Relaxed structures from a DFT study of C on N's site next to a vacancy of N in Si2N2O (Cmc21)

They can include metastable forms, forms that only their symmetry keeps from distorting, and reference structures, such as a clean host or a free molecule. Many lattices were held, and may come from another functional. Learned potentials proposed many of the starting structures, and made any amorphous part.

A supercell with the defect (1 C, 62 N, 32 O and 64 Si atoms, charge -1, net moment 1 μB), relaxed in HSE06:
159
Lattice="4.4423 8.2515 -9.7118 -4.4423 -8.2515 -9.7118 -13.327 -2.7505 0" pbc="T T T"
N -1.878 -0.645 -18.675
Si -11.735 -3.498 -17.007
Si -7.314 -0.853 -16.991
Si -10.468 -0.822 -16.978
Si -1.538 -0.802 -16.99
O -8.884 -1.171 -16.751
O -13.315 -3.854 -16.676
N -2.493 -2.045 -16.259
N -6.389 -2.09 -16.234
N -11.39 -2.024 -16.157
N -6.95 0.657 -16.231
N -1.962 0.697 -16.232
Si -10.469 -4.662 -14.563
Si -7.317 -4.676 -14.57
Si -6.019 -1.932 -14.563
Si -2.873 -1.915 -14.587
Si -7.31 0.816 -14.558
Si -1.579 0.831 -14.561
Si -11.765 -1.905 -14.514
Si -10.457 0.831 -14.53
O -8.887 -4.351 -14.326
O -4.446 -1.601 -14.337
O -8.879 1.138 -14.297
O -0.017 1.154 -14.265
N -10.832 -6.177 -13.8
N -11.375 -3.422 -13.78
N -6.393 -3.438 -13.808
N -2.501 -3.428 -13.848
N -10.842 -0.664 -13.761
N -6.937 -0.691 -13.802
N -1.958 -0.681 -13.812
N -6.378 2.06 -13.824
N -2.507 2.072 -13.814
Si -2.861 -3.591 -12.17
Si -10.477 -6.343 -12.128
Si -7.322 -6.332 -12.138
Si -11.759 -3.58 -12.123
Si -6.016 -3.582 -12.136
Si -10.451 -0.821 -12.107
Si -7.302 -0.818 -12.126
Si -1.583 -0.843 -12.14
Si -6.001 1.944 -12.144
Si -2.86 1.915 -12.139
Si -1.559 4.672 -12.145
Si 1.59 4.691 -12.122
O -8.897 -6.66 -11.887
O -13.334 -3.898 -11.889
O -4.441 -3.905 -11.917
O -8.875 -1.139 -11.87
O -4.431 1.598 -11.905
O 0.016 4.371 -11.901
N -15.242 -7.563 -11.457
N -11.416 -7.584 -11.377
N -10.854 -4.837 -11.374
N -6.957 -4.816 -11.381
N -11.374 -2.073 -11.366
N -6.382 -2.069 -11.38
N -2.498 -2.092 -11.393
N -10.824 0.693 -11.366
N -6.924 0.696 -11.387
N -1.954 0.661 -11.382
N -2.445 3.411 -11.39
N -6.353 3.458 -11.423
N 1.963 6.2 -11.378
Si -16.176 -9.994 -9.819
Si -15.058 -7.7 -9.706
Si -11.837 -7.494 -9.706
Si -5.968 -7.369 -9.72
Si -10.506 -4.707 -9.703
Si -7.342 -4.679 -9.708
Si -2.854 -2.017 -9.713
Si -11.755 -1.927 -9.702
Si -6.009 -1.927 -9.707
Si -10.442 0.839 -9.702
Si -1.577 0.781 -9.71
Si -7.281 0.862 -9.71
Si -2.825 3.55 -9.72
Si -6.001 3.674 -9.726
Si -1.537 6.316 -9.711
Si 1.616 6.366 -9.706
O -13.441 -7.423 -9.457
O -4.436 -6.865 -9.533
O -8.926 -4.416 -9.457
O -4.426 -1.672 -9.461
O -8.868 1.132 -9.463
O -0.006 1.114 -9.466
O -4.385 3.839 -9.519
O 0.034 6.666 -9.472
N -10.959 -6.202 -8.952
N -6.956 -6.18 -8.956
N -2.526 -3.557 -8.964
N -11.39 -3.438 -8.954
N -6.433 -3.425 -8.951
N -10.84 -0.673 -8.96
N -6.898 -0.657 -8.959
N -1.943 -0.743 -8.964
N -2.468 2.04 -8.953
N -6.39 2.123 -8.97
N -1.898 4.797 -8.963
N 1.974 4.848 -8.96
C -6.851 5.026 -8.974
N -11.345 -8.963 -8.941
Si -10.5 -6.348 -7.295
Si -7.336 -6.329 -7.289
Si -11.763 -3.582 -7.285
Si -6.035 -3.58 -7.284
Si -2.879 -3.615 -7.276
Si -10.449 -0.822 -7.294
Si -7.295 -0.806 -7.293
Si -1.585 -0.848 -7.285
Si -2.876 1.917 -7.29
Si -6.028 1.978 -7.298
Si -1.555 4.66 -7.283
Si 1.59 4.695 -7.295
O -8.917 -6.657 -7.091
O -8.872 -1.139 -7.069
O -4.452 1.633 -7.054
O -13.335 -3.897 -7.032
O -4.464 -3.908 -7.034
O 0.022 4.356 -7.038
N -11.378 -2.068 -6.552
N -10.808 0.7 -6.561
N -15.284 -7.563 -6.472
N -10.845 -4.834 -6.54
N -6.966 -4.818 -6.53
N -6.393 -2.065 -6.532
N -2.506 -2.09 -6.536
N -6.925 0.7 -6.536
N -1.971 0.661 -6.534
N -2.477 3.418 -6.527
N -6.41 3.457 -6.507
Si -10.467 -4.68 -4.868
Si -7.323 -4.672 -4.855
Si -11.757 -1.923 -4.881
Si -6.015 -1.921 -4.862
Si -2.865 -1.926 -4.859
Si -10.444 0.844 -4.891
Si -7.3 0.841 -4.865
Si -1.58 0.829 -4.866
O -0.005 1.161 -4.65
O -8.895 -4.348 -4.623
O -4.44 -1.611 -4.619
O -8.875 1.164 -4.63
N -10.807 -0.676 -4.179
N -11.401 -3.44 -4.14
N -6.393 -3.429 -4.103
N -2.478 -3.413 -4.076
N -6.925 -0.671 -4.107
N -1.951 -0.675 -4.106
N -2.505 2.067 -4.101
Si -10.457 -0.816 -2.507
Si -11.752 -3.569 -2.449
Si -7.319 -0.841 -2.439
Si -1.56 -0.817 -2.434
O -13.324 -3.916 -2.216
O -8.89 -1.188 -2.242
N -11.441 -2.014 -1.808
N -6.38 -2.073 -1.672
N -1.937 0.69 -1.677
